Relaxed structures: AlAs0.625Sb0.375/In0.1875Al0.8125As on InP(001)

Each layer is strained to the substrate's lattice, and an alloy is one quasirandom cell.

A superlattice of the two layers (Al44As41In4Sb7), relaxed in r2SCAN:
96
Lattice="8.3226 0 0 0 8.3226 0 0 0 34.2194" pbc="T T T"
Al 0 0.02 0.735
Al 0 4.137 0.777
Al 4.161 4.161 0.836
Al 4.161 8.322 0.769
As 2.063 0.015 2.12
As 6.259 0.015 2.12
As 2.058 4.145 2.188
As 6.265 4.145 2.188
Al 1.99 6.269 3.499
Al 6.332 6.269 3.499
Al 2.07 2.05 3.561
Al 6.253 2.05 3.561
As 0 2.04 4.949
As 4.161 2.021 4.942
As 0 6.292 4.959
Sb 4.161 6.276 5.007
Al 0 4.161 6.25
Al 0 0.016 6.425
Al 4.161 4.017 6.37
Al 4.161 0.121 6.542
As 2.041 0.052 7.883
As 6.281 0.052 7.883
Sb 2.04 4.127 7.907
Sb 6.282 4.127 7.907
Al 2.076 6.366 9.325
Al 6.247 6.366 9.325
Al 1.959 1.972 9.449
Al 6.364 1.972 9.449
Sb 4.161 2.028 10.931
Sb 0 6.276 10.942
Sb 4.161 6.294 10.937
As 0 2.028 10.951
Al 0 4.041 12.397
Al 0 0.103 12.487
Al 4.161 4.153 12.482
Al 4.161 0.007 12.608
As 2.056 4.12 13.824
As 6.266 4.12 13.824
As 2.037 0.034 13.922
As 6.286 0.034 13.922
Al 1.97 6.209 15.193
Al 6.352 6.209 15.193
Al 2.083 2.109 15.309
Al 6.24 2.109 15.309
As 4.161 2.091 16.708
As 0 2.188 16.662
As 0 6.13 16.661
Sb 4.161 6.234 16.671
In 0 0.004 18.141
Al 4.161 0.093 18.171
Al 4.161 4.071 18.185
Al 0 4.151 18.155
As 2.183 0.016 19.632
As 6.139 0.016 19.632
As 2.088 4.144 19.559
As 6.235 4.144 19.559
Al 2.133 6.229 20.947
Al 6.19 6.229 20.947
Al 2.113 2.094 20.98
Al 6.21 2.094 20.98
As 0 6.244 22.208
As 0 2.079 22.251
As 4.161 2.09 22.419
As 4.161 6.232 22.412
In 0 4.173 23.816
Al 4.161 4.163 23.807
In 0 8.312 23.82
Al 4.161 8.321 23.816
As 2.195 4.164 25.287
As 6.128 4.164 25.287
As 2.182 8.32 25.309
As 6.14 8.32 25.309
Al 2.131 2.094 26.657
Al 6.192 2.094 26.657
Al 2.132 6.229 26.662
Al 6.19 6.229 26.662
As 0 2.174 27.944
As 0 6.148 27.946
As 4.161 2.078 28.104
As 4.161 6.244 28.104
In 0 0 29.441
Al 0 4.161 29.422
Al 4.161 4.163 29.472
Al 4.161 8.32 29.486
As 2.072 4.163 30.833
As 6.25 4.163 30.833
As 2.17 8.319 30.938
As 6.152 8.319 30.938
Al 2.1 2.105 32.245
Al 6.223 2.105 32.245
Al 2.09 6.216 32.259
Al 6.233 6.216 32.259
As 0 2.091 33.583
As 4.161 2.109 33.648
As 0 6.229 33.623
As 4.161 6.212 33.651
